Relaxed structures: Cmcm TiSi2(010) on Fm-3m TbN(100)

1 cell of TiSi2(010) on 1 of TbN(100), with [001] along [011]; the film is strained by −1.3% and −2.5% in the plane and +1.1% along its normal. The learned potential PET-MAD placed the film on the substrate, for up to three pairs of terminations. DFT then relaxed up to 6 Å on each side of the interface, with the rest of the substrate held and the rest of the film rigid, and the same atoms of each slab alone.

The interface (9 N, 8 Si, 9 Tb and 4 Ti atoms), relaxed in r2SCAN+rVV10:
30
Lattice="3.4758 0 0 0 3.4758 0 0 0 48" pbc="T T F"
N 1.733 1.734 7.407
Tb 0 3.474 7.374
Tb 1.742 1.739 9.746
N 3.47 3.474 9.73
Tb 0 0 12.19
N 1.738 1.738 12.19
N 0 0 14.647
Tb 1.738 1.738 14.647
Tb 0 0 17.105
N 1.738 1.738 17.105
N 0 0 19.563
Tb 1.738 1.738 19.563
Tb 0 0 22.021
N 1.738 1.738 22.021
Tb 1.739 1.738 24.438
N 0 0 24.487
Tb 0.002 0 26.848
N 1.74 1.738 27.001
Ti 1.74 1.738 29.032
Si 0.003 0 29.692
Si 1.741 0 31.283
Ti 0.003 1.738 31.943
Si 0.004 0 33.927
Si 1.741 1.738 33.928
Ti 1.742 0.001 35.924
Si 0.002 1.738 36.558
Si 1.739 1.736 38.194
Ti 0.002 3.474 38.704
Si 1.738 3.475 40.744
Si 0.002 1.74 40.753

The strained slab of Cmcm TiSi2(010) alone (8 Si and 4 Ti atoms), relaxed in r2SCAN+rVV10:
12
Lattice="3.4758 0 0 0 3.4758 0 0 0 25.6" pbc="T T F"
Ti 1.745 1.738 7.041
Si 0.007 0 7.199
Si 1.745 0 8.973
Ti 0.007 1.738 9.712
Si 0.007 0 11.696
Si 1.745 1.738 11.689
Ti 1.745 0 13.69
Si 0.006 1.738 14.325
Si 1.743 1.736 15.961
Ti 0.006 3.473 16.471
Si 0.006 1.739 18.519
Si 1.742 3.474 18.511

The interface (9 N, 8 Si, 9 Tb and 4 Ti atoms), relaxed in r2SCAN+rVV10:
30
Lattice="3.4758 0 0 0 3.4758 0 0 0 48" pbc="T T F"
N 1.733 1.734 7.096
Tb 0 3.474 7.062
Tb 1.742 1.739 9.435
N 3.47 3.474 9.418
Tb 0 0 11.878
N 1.738 1.738 11.878
N 0 0 14.336
Tb 1.738 1.738 14.336
Tb 0 0 16.794
N 1.738 1.738 16.794
N 0 0 19.252
Tb 1.738 1.738 19.252
Tb 0 0 21.709
N 1.738 1.738 21.709
Tb 1.738 1.738 24.131
N 0 0 24.202
Tb 0 0 26.544
N 1.738 1.738 26.558
Si 1.738 1.738 28.408
Ti 0 0.001 29.657
Si 1.738 0 31.594
Si 0 1.738 31.584
Ti 1.738 1.738 33.621
Si 0 0 34.21
Si 1.737 3.474 35.813
Ti 0 1.735 36.394
Si 3.475 0 38.411
Si 1.738 1.738 38.403
Ti 1.736 3.473 40.376
Si 3.475 1.735 41.014

The strained slab of Cmcm TiSi2(010) alone (8 Si and 4 Ti atoms), relaxed in r2SCAN+rVV10:
12
Lattice="3.4758 0 0 0 3.4758 0 0 0 25.6" pbc="T T F"
Si 1.738 1.738 6.878
Ti 0 0 7.403
Si 1.738 0.001 9.384
Si 0 1.739 9.373
Ti 1.738 1.738 11.386
Si 0 0.001 12.004
Si 1.738 3.474 13.607
Ti 0 1.736 14.188
Si 0 0 16.205
Si 1.739 1.738 16.196
Ti 1.737 3.474 18.169
Si 3.475 1.735 18.808
